Relaxed structures from a DFT study of a free-standing 1.77 nm thick (111) film of RuSi (Pm-3m); 21 atomic layers, both faces Si-terminated

They can include metastable forms, forms that only their symmetry keeps from distorting, and reference structures, such as a clean host or a free molecule. Many lattices were held, and may come from another functional.

A film (10 Ru and 11 Si atoms), relaxed in PBEsol:
21
Lattice="4.1235 0 0 2.0618 3.5711 0 0 0 31.8" pbc="T T F"
Si 2.062 1.19 7.602
Ru 4.124 2.381 8.441
Si 0 0 9.009
Ru 2.062 1.19 10.08
Si 4.124 2.381 10.849
Ru 0 0 11.739
Si 2.062 1.19 12.55
Ru 4.124 2.381 13.405
Si 0 0 14.213
Ru 2.062 1.19 15.066
Si 4.124 2.381 15.9
Ru 0 0 16.734
Si 2.062 1.19 17.587
Ru 4.124 2.381 18.395
Si 0 0 19.25
Ru 2.062 1.19 20.061
Si 4.124 2.381 20.951
Ru 0 0 21.72
Si 2.062 1.19 22.791
Ru 4.124 2.381 23.359
Si 0 0 24.198

A film (10 Ru and 11 Si atoms), relaxed in r2SCAN:
21
Lattice="4.1235 0 0 2.0618 3.5711 0 0 0 31.8" pbc="T T F"
Si 2.062 1.19 7.575
Ru 4.124 2.381 8.408
Si 0 0 8.953
Ru 2.062 1.19 10.062
Si 4.124 2.381 10.824
Ru 0 0 11.735
Si 2.062 1.19 12.538
Ru 4.124 2.381 13.404
Si 0 0 14.206
Ru 2.062 1.19 15.068
Si 4.124 2.381 15.9
Ru 0 0 16.732
Si 2.062 1.19 17.594
Ru 4.124 2.381 18.396
Si 0 0 19.262
Ru 2.062 1.19 20.065
Si 4.124 2.381 20.976
Ru 0 0 21.738
Si 2.062 1.19 22.847
Ru 4.124 2.381 23.392
Si 0 0 24.225
